Relaxed point defects in YZr2In (Cmcm)

Each is one defect in a periodic cell, named by the atoms that it adds and removes. Nearby atoms may have rearranged, and its site needn't be the most stable one. Unless it was free, the lattice is the bulk crystal's, which may come from another functional.

One Y vacancy (In12Y11Zr24), relaxed in r2SCAN:
47
Lattice="-4.1824 0 9.1671 -2.0912 10.853 0 -6.2735 -10.853 -9.1671" pbc="T T T"
In -6.264 -7.055 -8.038
Zr -8.25 -1.154 -8.035
Y -8.198 -4.145 -5.892
In -8.238 -7.366 -5.745
Zr -8.326 1.141 -5.7
In -6.339 3.521 -5.685
Zr -6.269 -1.053 -5.648
Zr -8.345 -9.716 -3.474
In -6.33 -3.452 -3.398
Zr -8.354 -1.093 -3.414
Zr -4.179 -1.107 -3.405
Zr -6.282 1.165 -3.36
Y -4.173 4.228 -3.45
Y -6.282 -6.62 -3.275
In -8.458 -7.344 -1.151
Zr -10.463 -1.068 -1.214
Zr -2.017 -1.13 -1.175
In -2.019 3.478 -1.208
Y -4.166 -4.138 -1.098
Zr -6.303 -1.117 -1.123
Zr -4.124 1.125 -1.099
Zr -8.404 1.179 -1.08
In -6.224 3.466 -1.091
Y -8.496 -4.138 -0.987
Zr -4.144 -1.183 1.144
Zr -10.488 1.143 1.148
Zr -6.272 1.128 1.146
Zr -2.012 1.102 1.131
Y -8.42 4.183 1.139
Y -4.088 4.156 1.146
In -4.09 7.406 1.127
In -6.335 -3.421 1.158
Zr -8.467 -1.124 1.151
Y -8.441 -4.121 3.402
Zr -6.311 -1.113 3.43
Zr -4.126 1.13 3.361
Zr -8.406 1.181 3.406
In -6.275 3.459 3.38
Y -6.258 6.711 3.385
Zr -4.093 9.707 3.418
Y -4.138 4.213 5.564
In -6.267 -3.446 5.717
Zr -4.15 -1.128 5.662
Zr -6.236 1.133 5.676
In -4.088 7.38 5.689
Zr -4.163 1.14 7.963
Y -6.178 6.708 8.038

One Zr vacancy (In12Y12Zr23), relaxed in r2SCAN:
47
Lattice="-4.1824 0 9.1671 -2.0912 10.853 0 -6.2735 -10.853 -9.1671" pbc="T T T"
Y -6.168 -6.68 -7.969
Zr -8.193 -1.092 -7.994
Zr -5.869 -1.155 -5.906
In -8.368 -7.422 -5.79
Y -8.249 -4.123 -5.817
Zr -8.218 1.086 -5.778
In -6.217 3.457 -5.674
Zr -8.389 -9.735 -3.594
Zr -8.294 -1.128 -3.595
Y -6.312 -6.671 -3.494
In -6.257 -3.387 -3.455
Zr -6.25 1.14 -3.433
Zr -4.219 -1.116 -3.278
Y -4.108 4.2 -3.31
Zr -8.365 1.337 -1.437
Y -8.41 -4.241 -1.349
In -8.411 -7.39 -1.207
Y -4.296 -4.074 -1.055
Zr -10.15 -1.129 -1.082
Zr -4.321 1.152 -1.05
In -1.992 3.443 -1.081
In -6.306 3.542 -1.122
Zr -6.571 -1.123 -1.049
Zr -2.062 -1.109 -1.025
In -10.123 -3.403 1.147
Zr -4.329 -1.05 1.134
Zr -10.123 1.155 1.149
Y -8.433 4.207 1.118
Y -4.199 4.233 1.121
In -4.176 7.446 1.147
In -6.65 -3.297 1.159
Zr -6.706 1.102 1.154
Zr -2.051 1.161 1.155
Zr -4.231 9.743 3.324
Zr -4.35 1.137 3.361
In -6.307 3.547 3.402
Y -6.428 6.792 3.362
Zr -6.468 -1.122 3.451
Y -8.293 -4.27 3.644
Zr -8.288 1.297 3.737
In -4.196 7.447 5.608
Zr -4.158 -1.113 5.744
Y -4.202 4.187 5.657
In -6.233 -3.405 5.875
Zr -6.222 1.13 5.901
Zr -4.009 1.066 8.083
Y -6.101 6.737 8.112

One In vacancy (In11Y12Zr24), relaxed in r2SCAN:
47
Lattice="-4.1824 0 9.1671 -2.0912 10.853 0 -6.2735 -10.853 -9.1671" pbc="T T T"
Y -6.265 -6.753 -8.017
Zr -8.288 -1.182 -8.022
Y -8.33 -4.143 -5.766
In -8.351 -7.384 -5.745
Zr -6.267 -1.076 -5.661
Zr -8.345 1.136 -5.745
In -6.285 3.495 -5.722
Zr -8.368 -9.71 -3.472
Y -6.28 -6.662 -3.427
In -6.299 -3.455 -3.418
Zr -8.369 -1.114 -3.434
Zr -4.186 -1.124 -3.407
Zr -6.278 1.147 -3.395
Y -4.178 4.177 -3.43
Zr -10.464 -1.079 -1.21
In -8.386 -7.362 -1.148
Y -4.183 -4.154 -1.116
Y -8.408 -4.136 -1.112
Zr -6.313 -1.129 -1.129
Zr -2.053 -1.131 -1.146
Zr -4.17 1.125 -1.123
Zr -8.397 1.151 -1.125
In -6.275 3.455 -1.133
In -2.072 3.468 -1.143
In -6.329 -3.441 1.148
Zr -8.444 -1.153 1.148
Zr -4.18 -1.167 1.145
Zr -10.472 1.1 1.149
Zr -6.295 1.105 1.143
Zr -2.056 1.094 1.144
Y -8.379 4.191 1.143
Y -4.176 4.178 1.144
In -4.135 7.4 1.143
Y -8.393 -4.13 3.438
Zr -6.317 -1.128 3.429
Zr -4.184 1.123 3.407
Zr -8.387 1.154 3.433
In -6.281 3.452 3.427
Y -6.283 6.699 3.408
Zr -4.148 9.717 3.425
In -6.277 -3.457 5.731
Zr -4.18 -1.128 5.695
Zr -6.27 1.123 5.721
Y -4.183 4.182 5.709
In -4.162 7.391 5.711
Zr -4.168 1.136 8.026
Y -6.254 6.709 8.019
